Relaxed structures from a DFT study of an O vacancy near the interface of amorphous Al2O3 on amorphous InGa3Zn2O8

They can include metastable forms and reference structures, such as a clean host or a free molecule. Learned potentials proposed many of the starting structures, and made any amorphous part.

A periodic cell (Al104Ga60In20O315Zn40, charge +2), relaxed in HSE06:
539
Lattice="11 11 0 -11 11 0 0 0 25.3497" pbc="T T T"
O 7.854 9.348 0.209
O -3.135 9.371 0.208
Ga -2.637 14.934 0.212
Ga -2.668 3.992 0.285
O 0.278 9.901 0.268
O 0.281 20.912 0.29
In 2.536 3.901 0.414
In 2.529 14.886 0.39
O 5.573 7.201 0.619
Zn 7.481 11.273 0.639
O -5.401 7.19 0.679
Zn -3.469 11.318 0.701
Zn -7.403 11.676 0.682
Zn 3.574 11.666 0.677
Ga -1.421 9.094 0.91
Ga 5.529 16.245 0.937
Ga -5.457 16.253 0.948
Ga -1.424 20.086 0.932
Ga 3.466 7.347 0.996
Ga 3.431 18.331 0.981
O -2.04 5.534 1.119
O 3.686 5.473 1.118
O -2.065 16.494 1.125
O 3.677 16.459 1.102
In 0 6.217 1.245
O 1.532 7.734 1.173
O -5.198 14.207 1.192
O 5.803 14.174 1.178
In -0.035 17.19 1.232
O 1.506 18.711 1.174
O -2.037 2.883 1.606
O -2.015 13.857 1.586
O 0.331 1.014 1.749
Zn -0.086 2.892 1.669
O 3.288 10.096 1.741
O 0.342 11.991 1.734
O -8.02 13.3 1.673
O 2.966 13.295 1.666
Zn -0.064 13.882 1.652
O -7.728 10.122 1.758
Zn -9.564 9.661 1.906
Zn 1.433 9.706 1.888
O -2.028 10.548 2.13
O 8.97 10.531 2.137
O 6.273 11.339 2.186
O -4.721 11.375 2.195
O 0.746 4.491 2.31
O -1.134 7.813 2.307
O -1.128 18.793 2.329
O 0.72 15.491 2.353
Ga -4.958 13.121 2.615
Ga 6.035 13.085 2.604
O -7.074 7.809 2.747
Zn -2.718 17.401 2.749
O -5.022 5.516 2.77
Zn -2.698 6.413 2.774
O 3.951 7.806 2.78
O -5.017 16.55 2.786
O -3.762 8.005 3.082
O 7.246 7.991 3.113
Ga -0.726 11.394 3.128
Ga 10.276 11.378 3.129
Zn -2.324 3.628 3.329
Ga -5.393 7.292 3.32
Zn -2.294 14.656 3.274
Ga 5.617 7.306 3.432
Ga -7.155 9.897 3.469
Ga 3.857 9.851 3.459
In -3.722 10.014 3.458
In 7.284 10.001 3.464
Ga -8.175 13.027 3.459
Ga 2.82 13.011 3.453
O 0.365 9.853 3.587
O 0.363 20.84 3.599
O 4.642 13.541 3.846
O 0.909 6.742 3.857
Ga -0.315 8.103 3.948
O -6.351 13.573 3.85
Zn -6.236 15.614 3.915
Zn 4.77 15.575 3.898
O 0.95 17.745 3.914
Ga 1.235 4.825 4.05
O 7.249 13.418 3.955
O -3.731 13.469 3.953
Ga -0.307 19.079 3.973
O 2.884 11.343 4.131
Ga 1.252 15.835 4.083
O -8.137 11.37 4.154
O -1.042 1.834 4.269
O -2.337 5.229 4.303
Zn 2.764 7.129 4.289
O -1.011 12.85 4.276
O -2.291 16.235 4.288
Zn 2.808 18.148 4.301
O 5.421 9.672 4.392
O -5.58 9.768 4.388
O 1.725 2.955 4.553
O 3.064 5.214 4.611
O 1.752 13.954 4.57
O 3.1 16.212 4.667
O -2.389 10.687 4.935
O -8.034 8.928 5.023
O 2.947 8.894 5.032
O 8.607 10.648 4.967
O -5.866 7.23 5.146
Zn -9.408 10.33 5.122
Zn 1.601 10.331 5.104
O 5.15 7.159 5.247
Ga -2.706 12.526 5.218
Ga 8.276 12.484 5.229
Ga -5.513 13.476 5.544
O -1.02 8.034 5.61
Ga 5.475 13.443 5.551
O -5.09 15.287 5.638
O 5.886 15.253 5.617
O -0.969 19.021 5.657
Zn -0.345 2.91 5.848
O 0.457 4.7 5.768
O 0.528 15.701 5.833
Zn -0.273 13.896 5.851
Ga 4.583 8.792 6.003
Ga -6.37 8.871 5.969
O 6.608 12.119 6.115
O -4.362 12.176 6.127
In -3.22 4.97 6.215
In -3.169 15.965 6.176
Zn 4.802 16.869 6.405
O -2.282 2.836 6.503
In 2.379 3.866 6.476
Zn 4.788 5.798 6.549
Zn -0.304 6.339 6.543
O -2.24 13.868 6.51
In 2.456 14.864 6.505
Zn -0.246 17.339 6.604
In -1.933 9.571 6.682
In 9.106 9.56 6.729
O 0.573 10.333 6.683
O 4.048 13.427 6.74
O -6.969 13.474 6.693
O 0.59 21.288 6.722
O 4.529 10.373 7.014
O -6.457 10.467 6.997
O -3.942 9.179 7.22
O 7.099 9.145 7.295
O 0.912 2.463 7.423
O 1.229 7.118 7.438
Ga -4.685 10.843 7.411
Ga 6.294 10.785 7.388
O 0.995 13.465 7.435
O -1.835 5.715 7.467
O -1.844 16.752 7.469
O 1.305 18.073 7.546
O 3.42 5.131 7.697
O -4.702 6.02 7.651
Zn -9.481 11.615 7.747
Zn 1.558 11.599 7.736
O 3.631 16.09 7.733
O -6.773 8.069 7.788
Ga 0.806 8.805 7.771
O -4.712 16.929 7.795
Ga 0.853 19.771 7.833
O 4.206 7.99 7.861
O -2.181 11.258 8.067
O 8.86 11.261 8.097
Ga -6.555 12.954 8.386
O -0.931 8.912 8.492
Ga 4.447 12.909 8.453
In -2.921 13.217 8.499
In 8.027 13.203 8.5
O -0.894 19.886 8.537
Zn 2.731 6.694 8.651
Ga 3.855 9.741 8.707
Ga -7.119 9.805 8.666
O 6.12 12.136 8.707
O -4.874 12.221 8.702
Zn 2.893 17.708 8.708
In -4.831 7.833 8.781
In 6.169 7.803 8.841
O -8.937 9.541 8.94
O 2.02 9.507 8.911
O 3.162 11.713 8.891
O -7.855 11.791 8.875
Ga 5.43 15.832 8.93
O -3.895 3.984 9.042
Ga 0.332 2.716 9.187
Zn -2.246 5.129 9.236
Ga 0.433 13.713 9.206
Ga -5.352 15.816 9.186
Zn -2.089 16.092 9.245
O -3.737 14.959 9.289
O -1.272 14.203 9.527
O -1.368 3.216 9.562
O -5.498 9.758 9.629
O -6.494 14.343 9.594
O 0.251 0.871 9.726
O 5.468 9.675 9.675
O 0.258 11.854 9.692
O 4.493 14.287 9.657
O 1.556 3.928 9.841
Ga -1.401 10.909 9.754
Ga 9.598 10.923 9.798
Ga -1.512 7.905 9.921
O 1.627 14.95 9.862
O -6.152 6.298 9.955
O -3.228 7.299 9.965
Ga -1.512 18.92 9.976
O -3.244 18.367 10.107
O 5.048 6.248 10.196
O -0.942 6.231 10.367
Zn 1.913 11.027 10.357
Zn -9.056 11.054 10.358
O -0.889 17.252 10.36
O 2.102 6.862 10.618
Zn 6.307 11.223 10.576
Zn -4.703 11.325 10.592
O -2.752 12.016 10.556
O 8.224 12 10.586
Ga 3.071 3.327 10.729
O 2.168 17.92 10.686
Ga 3.095 14.334 10.842
O -1.218 9.466 10.991
O -1.214 20.481 11.044
In 0.704 5.37 11.191
In 0.768 16.406 11.21
O 2.975 9.779 11.328
O -7.985 9.835 11.371
O 2.454 12.731 11.52
O -8.538 12.76 11.504
In -1.795 13.599 11.644
In -1.845 2.593 11.691
Zn -3.203 6.311 11.742
Ga 4.386 17.375 11.75
Zn -3.19 17.285 11.781
Ga 4.45 6.248 11.927
Ga 2.207 8.244 11.864
Ga 2.223 19.318 11.929
O 3.554 4.556 12.033
O -0.005 3.51 12.123
O -2.803 4.454 12.14
O 5.351 11.97 12.11
O -5.664 12.184 12.104
O 0.017 14.565 12.092
O -2.742 15.449 12.14
O 3.556 15.657 12.056
O -4.962 6.914 12.403
Zn 3.68 11.126 12.522
Zn -7.281 11.207 12.534
Ga 1.077 1.567 12.772
Ga -1.153 9.077 12.831
O -0.695 12.1 12.839
Ga 1.095 12.54 12.814
O -0.683 1.059 12.858
O 6.053 6.569 12.857
Ga -1.145 20.093 12.886
O 3.498 7.469 12.992
O -2.534 7.849 12.96
O 0.628 8.296 12.961
O 3.491 18.475 13.016
O -2.501 18.81 13.001
O 0.645 19.356 13.018
O 0.758 5.623 13.302
O 0.708 16.67 13.316
Ga 6.19 12.883 13.419
Ga -4.297 8.256 13.517
O 1.982 11.05 13.523
O -9 11.116 13.526
Ga -4.824 13.061 13.451
O 8.039 13.101 13.623
O -2.964 13.182 13.616
Zn 3.39 3.867 13.745
Ga 6.8 8.129 13.708
O -4.502 10.049 13.746
O 6 14.679 13.694
Al -3.164 4.099 13.83
O -4.955 14.886 13.84
Al -3.007 15.08 13.832
Al 0.219 15.077 13.848
Zn 4.123 15.158 13.794
Al 0.171 4.072 13.876
O 6.536 9.902 13.883
O 1.536 2.857 14.003
O 1.417 13.798 14.06
Al 0.721 7.063 14.261
Al 0.77 18.091 14.289
O -1.262 10.017 14.409
O 9.692 9.989 14.492
O -1.454 4.048 14.587
Ga -1.524 11.934 14.577
Ga 9.454 11.927 14.581
O -1.372 15.067 14.644
O -3.342 16.614 14.748
O -3.491 5.607 14.8
O 4.068 5.642 14.834
Al -7.228 7.516 14.847
Al -5.139 16.482 14.822
Al 3.698 7.461 14.864
O 4.222 16.717 15.049
O -5.208 7.624 15.103
O -7.59 9.322 15.106
O 3.401 9.279 15.103
Al -8.947 10.492 15.145
O 5.526 12.366 15.129
O -5.44 12.47 15.135
Al 2.041 10.475 15.157
O 2.054 6.85 15.348
O -0.666 7.283 15.282
O 5.864 7.401 15.282
Al -4.534 10.88 15.269
Al 6.468 10.852 15.332
O 2.129 17.834 15.315
O -0.602 18.299 15.349
O 3.33 14.452 15.547
O 3.306 3.437 15.637
Al -5.102 5.802 15.635
Al -2.219 6.507 15.726
Al -2.112 17.451 15.69
O -0.39 1.943 15.813
Al 1.516 2.516 15.845
O 0.843 4.298 15.823
Al 1.537 13.525 15.838
Al 2.531 5.17 15.892
Al -1.015 8.995 15.904
O -2.919 11.357 15.863
O 8.072 11.379 15.905
O -0.417 12.902 15.87
O 0.872 15.307 15.912
Al 2.569 16.154 15.897
O 0.704 9.661 16.041
Al -0.991 19.982 16.007
O 0.731 20.672 16.047
O -2.686 8.231 16.097
O -8.656 11.969 16.058
O 2.343 11.956 16.061
Al 4.829 13.712 16.188
Al -6.116 13.822 16.21
O -2.709 19.099 16.157
Al -1.13 3.593 16.364
Al -1.118 14.546 16.394
O -5.214 9.832 16.494
O 5.745 9.799 16.535
O 5.867 15.134 16.495
O -5.108 15.331 16.465
Al -4.357 8.241 16.731
Al 6.626 8.267 16.721
Al 4.074 9.334 16.75
Al -6.872 9.376 16.746
O -2.813 2.899 16.92
O -1.936 5.205 16.93
O -2.831 13.811 16.873
O 4.068 7.623 17.024
O -6.894 7.666 17.028
O -2.099 16.236 16.988
O -4.239 6.384 17.171
Al -3.606 4.443 17.35
Al -2.944 12.158 17.449
Al 8.05 12.249 17.449
Al -3.609 15.279 17.388
O 2.616 5.293 17.627
O -8.022 10.229 17.648
O 2.609 16.342 17.641
O 2.949 10.196 17.662
O -6.552 13.012 17.676
O 4.382 12.972 17.684
O 1.637 2.576 17.777
Al 1.182 9.635 17.779
O 1.619 13.589 17.777
Al 1.251 20.642 17.765
Al 2.755 12.038 17.924
Al -8.184 12.062 17.902
Al 2.884 6.967 18.142
O -0.72 9.131 18.129
O -0.765 20.109 18.069
O -0.564 3.494 18.177
O -0.609 14.494 18.177
Al 2.939 18.005 18.168
O 1.463 7.976 18.256
O -4.362 11.6 18.335
O 6.614 11.656 18.276
Al 1.193 15.391 18.317
O 1.476 18.986 18.264
Al 1.249 4.343 18.381
O 6.884 8.491 18.436
O 9.465 11.864 18.433
Al 0.034 1.824 18.528
O -4.077 8.542 18.462
O -1.538 11.824 18.46
Al 0.017 12.826 18.532
O 0.074 16.785 18.519
O 0.202 5.758 18.589
O -10.044 11.203 18.586
O 0.989 11.232 18.581
Al -1.455 5.092 18.938
Al -3.675 6.843 18.933
Al -0.18 7.46 18.976
Al -1.569 16.121 19.004
Al -0.168 18.467 18.998
O -3.39 4.77 19.075
O -1.93 6.883 19.092
O -3.394 15.6 19.081
Al -5.753 12.534 19.218
Al 5.212 12.599 19.227
Al 6.436 10.133 19.308
Al -1.441 10.271 19.345
Al 9.596 10.313 19.294
O -1.968 17.937 19.34
Al -4.531 10.043 19.415
O -6.201 9.348 19.63
O -7.495 11.938 19.645
O 4.84 9.319 19.685
O 3.462 11.946 19.67
O 3.485 6.776 19.772
O 3.549 17.81 19.79
Al -3.573 18.418 19.756
O 5.994 6.365 19.964
O 1.934 4.248 20.091
O -4.956 6.418 20.084
O 8.061 10.105 20.108
O 1.893 15.317 20.064
O 0.567 1.906 20.236
O -2.93 10.099 20.223
O 0.559 12.912 20.245
O -4.963 13.865 20.154
O 6.09 13.872 20.183
Al -4.734 15.653 20.447
Al 4.896 7.726 20.535
Al -9.919 11.157 20.47
Al 1.09 11.163 20.471
O 5.768 11.432 20.545
Al 6.236 15.672 20.529
Al -6.004 7.828 20.624
O 2.203 9.734 20.59
O -8.806 9.76 20.596
O -5.2 11.43 20.626
O -1.115 4.73 20.658
O 0.267 7.486 20.701
Al -7.12 10.47 20.672
Al 3.872 10.481 20.66
O -1.113 15.696 20.682
O 0.323 18.493 20.689
Al 3.014 5.463 20.837
O -0.452 10.327 20.766
Al 3.023 16.505 20.828
O -0.482 21.35 20.765
O 6.762 8.285 21.233
Al 1.38 14.059 21.231
Al 1.389 3.015 21.262
O 4.446 4.573 21.358
O 4.445 15.574 21.363
Al 0.139 5.822 21.543
Al 1.817 8.153 21.531
O -4.636 8.595 21.543
Al -4.338 12.783 21.494
Al 6.7 12.699 21.552
Al 0.161 16.819 21.558
Al 1.834 19.166 21.552
Al 7.757 9.626 21.823
O 1.896 6.254 21.944
O -7.307 8.234 21.88
O 3.744 8.19 21.858
Al -3.285 9.569 21.88
O -3.724 4.89 22.033
O -2.661 13.337 21.971
O 8.372 13.372 21.978
O -3.713 15.89 21.974
O 1.916 17.265 21.964
Al -2.039 4.252 22.103
Al -2.045 15.184 22.124
O 2.76 13.458 22.231
O -9.902 11.441 22.257
O 1.094 11.406 22.262
O -8.227 13.456 22.257
O 0.478 3.97 22.395
O 0.51 15.003 22.401
O -6.995 10.947 22.477
O 3.983 10.94 22.46
Al -0.277 10.177 22.582
Al 4.225 14.367 22.642
Al -0.277 21.234 22.603
O -1.798 9.036 22.7
O 7.038 11.049 22.661
Al -6.768 14.385 22.651
O -1.803 20.121 22.721
O -1.143 5.962 22.81
O -3.803 11.102 22.832
O -5.287 13.441 22.848
O 5.703 13.418 22.848
O -1.11 17.075 22.76
O 0.925 8.833 23.03
Al -8.426 11.829 23.042
Al 2.557 11.837 23.029
O 0.904 19.871 23.04
O 5.103 6.366 23.326
Al -4.356 5.788 23.43
O -5.929 6.398 23.389
Al -4.325 16.753 23.406
Al -1.667 7.459 23.545
Al -6.713 7.92 23.481
Al 4.287 7.856 23.477
Al -5.536 10.82 23.517
Al 5.439 10.807 23.489
Al -2.47 12.356 23.461
Al -1.657 18.509 23.531
Al 8.821 12.799 23.605
O -0.971 11.468 23.86
O 10.09 11.581 23.905
O -1.683 14.787 23.923
O -1.664 3.624 23.957
O -3.345 7.126 24.014
O 5.524 9.097 23.966
O -3.334 18.118 23.982
Al 0.117 3.992 24.079
O -5.527 9.15 24.111
Al 0.08 14.976 24.069
O -6.888 14.486 24.411
O 4.113 14.454 24.407
O -8.04 8.04 24.635
O 2.978 8.026 24.627
O -8.835 11.558 24.693
O 2.152 11.56 24.683
O -4.288 4.617 24.826
Al 1.142 8.399 24.776
O 7.57 12.89 24.848
Al 5.761 13.548 24.757
Al -5.234 13.596 24.766
O -4.302 15.598 24.81
Al 1.126 19.414 24.782
O 5.181 11.809 24.912
O -5.819 11.862 24.908
O -3.413 12.912 24.858
O 0.979 5.186 25.001
O -0.642 7.709 24.969
Al -4.347 8.204 25.048
Al 6.662 8.187 25.003
O 0.965 16.146 25.021
O -0.662 18.732 24.984
O 0.602 2.627 25.087
O 0.553 13.593 25.058
Al 0.439 11.754 25.214
Al 0.475 0.768 25.254
